Relaxed point defects in HfAs2 (Pnma)

Each is one defect in a periodic cell, named by the atoms that it adds and removes. Nearby atoms may have rearranged, and its site needn't be the most stable one. Unless it was free, the lattice is the bulk crystal's, which may come from another functional.

One interstitial Be atom (As48BeHf24), relaxed in r2SCAN with the lattice free:
73
Lattice="6.8324 0 8.968 -6.8337 11.0884 0.001 -13.67 22.1768 17.9398" pbc="T T T"
As -2.615 4.602 0.373
Hf -1.877 4.601 3.022
As -3.992 10.151 3.064
As -3.973 6.448 3.153
As -6.073 12.008 4.097
Be -2.754 10.151 4.821
As -0.805 6.434 4.856
As -7.672 13.853 4.86
As -2.947 8.242 5.847
Hf 1.818 2.772 5.929
Hf -5.124 10.151 5.984
Hf -1.537 6.449 7.519
Hf -1.534 10.151 7.519
Hf -8.396 13.856 7.517
As 0.541 4.611 7.639
As 0.555 8.304 7.625
As -6.328 12.012 7.655
As -4.221 10.151 8.573
As -4.23 13.852 8.575
As -2.602 8.303 9.335
As -2.602 11.999 9.335
As -9.45 15.7 9.343
As -0.552 10.151 10.294
As -7.383 13.866 10.278
As -7.398 17.544 10.29
Hf 1.529 8.275 10.409
Hf -5.286 11.999 10.387
Hf -5.291 15.695 10.408
Hf -1.888 11.997 11.99
Hf -8.712 15.701 11.992
Hf -8.722 19.393 11.991
As -3.98 13.844 12.105
As -10.814 17.546 12.106
As -10.807 21.239 12.099
As -12.796 23.149 13.037
As 0.76 8.294 13.065
As -6.032 15.701 13.056
As -0.871 10.151 13.827
As -7.673 17.537 13.829
As -14.474 24.956 13.827
As -2.865 12.008 14.785
As -2.877 15.706 14.774
As -9.698 19.383 14.786
Hf -4.967 13.86 14.903
Hf -5.017 17.53 14.899
Hf -11.746 21.239 14.904
Hf -8.397 17.534 16.486
Hf -8.408 21.239 16.5
Hf -15.205 24.941 16.49
As -6.294 15.691 16.609
As -6.329 19.378 16.624
As -13.114 23.086 16.595
As -4.231 17.539 17.544
As -11.072 21.239 17.567
As -11.071 24.941 17.554
As -9.453 19.378 18.318
As -9.453 23.1 18.318
As -14.218 28.613 19.248
As -7.385 21.239 19.262
As -14.233 24.935 19.26
Hf -5.288 19.391 19.356
Hf -12.139 23.115 19.379
Hf -12.126 26.784 19.378
Hf -8.667 23.135 20.936
Hf -15.501 30.432 20.937
As -10.809 24.942 21.092
As -5.964 19.33 22.005
As -12.867 26.777 22.026
As -7.426 21.239 22.781
As -9.712 26.773 23.744
As -9.783 23.148 23.786
Hf -11.802 28.618 23.873
As -11.072 28.626 26.523
